Relaxed surfaces of Hf6GaSb2 (P-62m)

Miller indices refer to the conventional cell with roughly a = 7.4 Å, c = 3.8 Å. A slab's termination, or an adsorbate's site, needn't be the most stable one. Unless it was free, the lattice is the bulk crystal's, which may come from another functional.

A (11-21) slab (4 Ga, 24 Hf and 8 Sb atoms), relaxed in PBEsol with the first 18 atoms held:
36
Lattice="8.3996 0 0 -1.584 8.2489 0 0 0 24.3874" pbc="T T F"
Hf 3.385 4.097 10.174
Ga 5.072 6.138 10.201
Hf 1.33 1.61 10.738
Hf 6.713 0.448 10.884
Hf -0.826 6.677 10.884
Hf 6.402 3.684 11.271
Hf 2.411 6.982 11.271
Sb 4.2 1.694 11.539
Sb 0.872 4.444 11.539
Hf 5.129 6.207 12.849
Ga 0 0 12.876
Hf 3.074 3.721 13.412
Hf 2.502 0.538 13.558
Hf 0.057 2.559 13.558
Hf 5.739 0.844 13.945
Hf -0.254 5.795 13.945
Sb 5.944 3.805 14.213
Sb 2.616 6.555 14.213
Ga 3.442 4.166 7.236
Hf 1.85 2.239 7.833
Hf 5.892 4.687 8.187
Hf 3.492 6.67 8.187
Hf 6.379 7.72 8.276
Sb 7.528 2.362 8.647
Sb 0.9 7.839 8.647
Hf 4.726 1.607 8.75
Hf 0.687 4.944 8.75
Hf 6.756 8.177 15.536
Ga 1.631 1.974 15.883
Hf 4.77 5.773 15.97
Hf 4.203 2.662 16.191
Hf 1.822 4.63 16.191
Hf 7.392 2.884 16.404
Hf 1.438 7.803 16.404
Sb 5.844 0.393 16.993
Sb -0.716 5.814 16.993

A (10-10) slab (2 Ga, 12 Hf and 4 Sb atoms), relaxed in PBEsol:
18
Lattice="3.8273 0 0 0 7.477 0 0 0 26.6526" pbc="T T F"
Sb 1.914 3.697 7.849
Hf 0 5.948 7.783
Hf 1.914 0.886 8.412
Ga 0 0.063 10.073
Hf 0 2.988 10.062
Hf 1.914 5.664 10.09
Hf 1.914 0.922 11.682
Sb 1.914 3.746 12.239
Hf 0 5.995 12.681
Hf 0 2.257 13.971
Sb 1.914 0.007 14.413
Hf 1.914 4.66 14.971
Hf 1.914 1.925 16.563
Ga 0 3.802 16.58
Hf 0 6.727 16.591
Hf 1.914 4.625 18.241
Sb 1.914 7.436 18.804
Hf 0 2.209 18.869

A (11-20) slab (3 Ga, 18 Hf and 6 Sb atoms), relaxed in PBEsol with the first 9 atoms held:
27
Lattice="3.8273 0 0 0 12.9506 0 0 0 25.224" pbc="T T F"
Hf 1.914 4.889 11.239
Hf 1.914 8.061 11.239
Sb 1.914 2.158 12.154
Ga 0 6.475 12.154
Sb 1.914 10.792 12.154
Hf 0 0 12.904
Hf 0 3.887 13.649
Hf 0 9.064 13.649
Hf 1.914 6.475 13.986
Hf 1.914 1.716 7.681
Hf 1.914 11.235 7.681
Ga 0 0 8.302
Sb 1.914 4.435 8.315
Sb 1.914 8.515 8.315
Hf 0 6.475 9.332
Hf 0 2.609 9.894
Hf 0 10.342 9.894
Hf 1.914 0 10.202
Hf 1.914 1.615 14.957
Hf 1.914 11.336 14.957
Ga 0 0 15.851
Sb 1.914 4.322 16.062
Sb 1.914 8.628 16.062
Hf 0 6.475 16.27
Hf 0 2.389 17.212
Hf 0 10.562 17.212
Hf 1.914 0 17.777

A (10-11) slab (4 Ga, 24 Hf and 8 Sb atoms), relaxed in PBEsol with the first 14 atoms held:
36
Lattice="7.477 0 0 3.7385 7.5218 0 0 0 27.8489" pbc="T T F"
Hf 10.3 7.13 11.602
Sb 7.477 6.637 11.893
Hf 4.488 1.947 12.442
Ga 7.477 1.947 12.442
Sb 3.739 4.779 12.991
Hf 6.561 4.286 13.283
Hf 5.233 7.241 13.759
Hf 1.831 2.921 14.09
Hf 8.972 6.123 14.42
Hf 6.561 1.556 14.897
Sb 3.739 1.063 15.188
Hf 4.488 3.895 15.737
Ga 7.477 3.895 15.737
Sb 3.739 6.727 16.286
Ga 6.679 0.651 7.737
Hf 1.482 2.273 8.072
Hf 5.316 6.914 8.127
Sb 7.491 4.773 8.454
Hf 10.296 5.699 8.915
Hf 4.271 0.059 9.268
Sb 3.8 2.952 9.587
Hf 6.605 2.287 9.925
Hf 5.328 5.234 10.573
Hf 1.761 0.922 10.716
Hf 8.945 4.182 11.133
Hf 6.592 6.253 16.802
Hf 1.486 1.623 17.095
Hf 9.425 4.673 17.313
Hf 5.282 0.481 17.655
Hf 6.671 3.633 18.304
Sb 3.96 2.828 18.713
Hf 4.199 5.767 18.865
Hf 2.726 0.196 19.449
Ga 8.361 5.868 19.466
Sb 7.368 1.026 19.686
Hf 9.018 3.292 19.938

A (21-30) slab (5 Ga, 30 Hf and 10 Sb atoms), relaxed in PBEsol with the first 18 atoms held:
45
Lattice="3.8273 0 0 0 19.7823 0 0 0 27.9455" pbc="T T F"
Sb 1.914 2.826 11.962
Hf 0 9.89 12.125
Hf 1.914 15.515 12.395
Sb 1.914 18.369 12.778
Hf 1.914 7.411 12.945
Hf 1.914 12.4 12.994
Hf 0 0.848 13.106
Hf 0 4.806 13.103
Ga 0 14.13 13.594
Sb 1.914 9.891 14.41
Hf 0 16.955 14.572
Hf 1.914 2.797 14.842
Sb 1.914 5.652 15.225
Hf 1.914 14.476 15.392
Hf 1.914 19.465 15.442
Hf 0 7.913 15.553
Hf 0 11.871 15.551
Ga 0 1.413 16.041
Hf 1.914 1.494 7.65
Sb 1.914 4.284 7.78
Hf 1.914 17.925 8.308
Hf 0 6.422 8.481
Ga 0 19.722 8.597
Sb 1.914 15.381 9.442
Hf 0 2.804 9.655
Hf 1.914 8.484 9.858
Sb 1.914 11.329 10.255
Hf 1.914 0.329 10.455
Hf 1.914 5.357 10.562
Hf 0 17.483 10.651
Hf 0 13.56 10.814
Ga 0 7.145 11.147
Hf 0 4.207 17.04
Sb 1.914 16.971 17
Hf 1.914 9.884 17.267
Hf 0 14.901 17.631
Sb 1.914 12.751 17.839
Hf 0 19.033 17.788
Hf 1.914 1.719 17.895
Hf 1.914 6.717 17.877
Ga 0 8.466 18.445
Hf 0 11.072 19.333
Sb 1.914 4.173 19.387
Hf 0 6.333 20.176
Hf 1.914 8.807 20.333

A (20-21) slab (5 Ga, 30 Hf and 10 Sb atoms), relaxed in PBEsol with the first 16 atoms held:
45
Lattice="7.477 0 0 3.7385 10.026 0 0 0 26.6187" pbc="T T F"
Hf 6.561 0.437 11.183
Hf 4.488 2.922 11.208
Ga 7.477 2.922 11.208
Hf 6.561 5.407 11.233
Sb 3.739 0.067 11.62
Hf 8.972 7.516 11.703
Hf 1.831 4.383 12.444
Hf 1.495 1.25 13.184
Sb 3.739 8.699 13.268
Hf 6.561 3.359 13.655
Hf 4.488 5.844 13.68
Ga 7.477 5.844 13.68
Hf 6.561 8.329 13.705
Sb 3.739 2.989 14.092
Hf 5.233 0.412 14.175
Hf 9.308 7.305 14.915
Hf 5.523 8.795 7.826
Ga 7.073 0.244 8.197
Sb 3.674 2.953 8.244
Hf 5.205 5.569 8.495
Hf 6.49 2.751 8.774
Hf 4.445 0.129 8.915
Sb 7.604 7.172 8.942
Hf 2.985 7.699 8.854
Hf 8.978 4.604 9.376
Hf 1.712 1.364 9.717
Hf 5.308 8.326 10.77
Sb 3.72 5.791 10.876
Sb 7.46 1.558 15.735
Hf 8.96 4.143 15.708
Ga 7.474 8.772 16.146
Hf 6.609 6.23 16.15
Hf 4.509 8.744 16.178
Hf 2.863 1.254 16.265
Sb 3.735 5.891 16.473
Hf 5.272 3.347 16.7
Hf 5.576 0.13 17.495
Hf 9.017 7.044 18.001
Hf 0.865 1.531 18.444
Hf 2.881 4.101 18.53
Sb 7.504 4.439 18.477
Hf 6.588 9.128 18.615
Hf 5.271 6.258 18.788
Ga 3.806 1.643 18.893
Sb 3.745 8.755 19.152

A (31-40) slab (6 Ga, 36 Hf and 12 Sb atoms), relaxed in PBEsol with the first 22 atoms held:
54
Lattice="3.8273 0 0 0 26.9588 0 0 0 27.4531" pbc="T T F"
Sb 1.914 3.111 11.813
Hf 1.914 12.739 11.972
Hf 1.914 7.766 12.375
Ga 0 14.516 12.411
Hf 0 5.186 12.769
Hf 1.914 23.044 12.888
Sb 1.914 25.922 13.01
Hf 0 1.245 13.131
Hf 0 17.418 13.129
Sb 1.914 10.369 13.609
Hf 1.914 19.997 13.768
Hf 1.914 15.024 14.171
Ga 0 21.774 14.207
Hf 0 12.444 14.565
Hf 1.914 3.344 14.684
Sb 1.914 6.221 14.806
Hf 0 8.503 14.927
Hf 0 24.676 14.925
Sb 1.914 17.627 15.405
Hf 1.914 0.296 15.563
Ga 0 2.074 16.003
Hf 1.914 22.282 15.967
Sb 1.914 4.171 7.512
Hf 1.914 1.383 7.637
Hf 0 6.358 8.017
Hf 1.914 25.076 8.597
Ga 0 26.888 8.723
Hf 1.914 8.526 9.204
Sb 1.914 11.388 9.324
Hf 0 2.873 9.515
Hf 0 13.595 9.794
Sb 1.914 22.647 9.964
Hf 1.914 5.496 10.185
Hf 1.914 0.484 10.541
Ga 0 7.323 10.613
Hf 1.914 15.791 10.995
Hf 0 24.847 10.973
Sb 1.914 18.667 11.137
Hf 0 10.164 11.308
Hf 0 20.946 11.491
Hf 0 19.758 16.119
Hf 0 15.661 16.345
Hf 1.914 10.626 16.455
Hf 0 4.947 16.745
Sb 1.914 13.538 16.771
Sb 1.914 24.822 17.264
Hf 1.914 7.519 17.352
Hf 1.914 2.53 17.822
Ga 0 9.315 17.757
Hf 0 0.029 17.876
Hf 0 11.993 18.407
Sb 1.914 5.118 19.083
Hf 1.914 9.827 19.611
Hf 0 7.345 19.675

A (21-31) slab (5 Ga, 30 Hf and 10 Sb atoms), relaxed in PBEsol with the first 17 atoms held:
45
Lattice="8.3996 0 0 0.1599 10.6992 0 0 0 24.4852" pbc="T T F"
Hf 2.502 0.692 10.501
Hf 6.872 8.715 10.459
Hf 5.739 1.084 10.799
Hf 4.818 6.449 11.626
Hf 1.49 8.59 11.624
Sb 4.36 9.393 11.693
Ga 1.744 2.712 12.037
Hf 1.801 5.36 12.058
Sb 7.688 6.73 12.381
Hf 0.057 0.728 12.521
Hf 4.246 3.404 12.563
Hf 7.483 3.796 12.861
Hf 3.074 0.603 13.686
Hf 6.562 9.161 13.688
Sb 5.944 1.406 13.755
Ga 3.488 5.424 14.099
Hf 3.545 8.072 14.12
Sb 0.892 4.001 7.504
Ga 6.82 7.976 7.744
Hf 1.253 1.098 7.769
Hf 6.571 3.116 7.787
Hf 6.952 10.691 7.931
Sb 4.221 1.306 8.096
Hf 0.94 8.784 8.42
Hf 5.229 6.018 8.467
Hf 4.209 9.127 8.858
Sb 2.611 6.652 9.49
Hf 3.068 3.675 9.563
Hf 8.122 5.844 9.561
Hf 0.049 2.67 10.038
Ga 8.537 10.695 10.031
Sb 5.92 4.024 10.384
Sb 1.008 9.439 14.325
Hf 1.782 3.439 14.665
Hf 5.966 6.189 14.834
Hf 0.816 6.556 14.877
Hf 8.154 1.087 15.636
Hf 4.82 3.292 15.599
Sb 7.665 4.13 15.92
Hf 5.181 0.027 16.147
Hf 7.699 8.827 16.548
Sb 2.664 1.439 16.616
Hf 3.281 6.125 16.586
Ga 5.059 8.12 16.601
Hf 2.473 9.169 16.676
